Relaxed crystal structures

Y2Co2Br (P63/mmc), relaxed in r2SCAN:
{"group": "P6_3/mmc", "cell": {"a": 3.941, "c": 16.366}, "sites": [["Y", "4e", 0, 0, 0.1097], ["Co", "4f", "1/3", "2/3", 0.5059], ["Br", "2c", "1/3", "2/3", 0.25]]}

FeCo4 (P63/mmc), relaxed in r2SCAN:
{"group": "P6_3/mmc", "cell": {"a": 2.493, "c": 20.515}, "sites": [["Co", "4e", 0, 0, 0.1472], ["Co", "4f", "1/3", "2/3", 0.5494], ["Fe", "2c", "1/3", "2/3", 0.25]]}

FeNi4 (P63/mmc), relaxed in r2SCAN:
{"group": "P6_3/mmc", "cell": {"a": 2.473, "c": 20.325}, "sites": [["Ni", "4e", 0, 0, 0.1489], ["Ni", "4f", "1/3", "2/3", 0.5492], ["Fe", "2c", "1/3", "2/3", 0.25]]}

Co (P63/mmc), relaxed in r2SCAN:
{"group": "P6_3/mmc", "cell": {"a": 2.482, "c": 20.262}, "sites": [["Co", "4e", 0, 0, 0.15], ["Co", "4f", "1/3", "2/3", 0.5502], ["Co", "2c", "1/3", "2/3", 0.25]]}

Co4Pt (P63/mmc), relaxed in r2SCAN:
{"group": "P6_3/mmc", "cell": {"a": 2.591, "c": 20.622}, "sites": [["Co", "4e", 0, 0, 0.1425], ["Co", "4f", "1/3", "2/3", 0.0489], ["Pt", "2c", "1/3", "2/3", 0.25]]}

Co (P63/mmc), relaxed in PBE:
{"group": "P6_3/mmc", "cell": {"a": 2.493, "c": 20.221}, "sites": [["Co", "4e", 0, 0, 0.1504], ["Co", "4f", "1/3", "2/3", 0.0503], ["Co", "2c", "1/3", "2/3", 0.25]]}
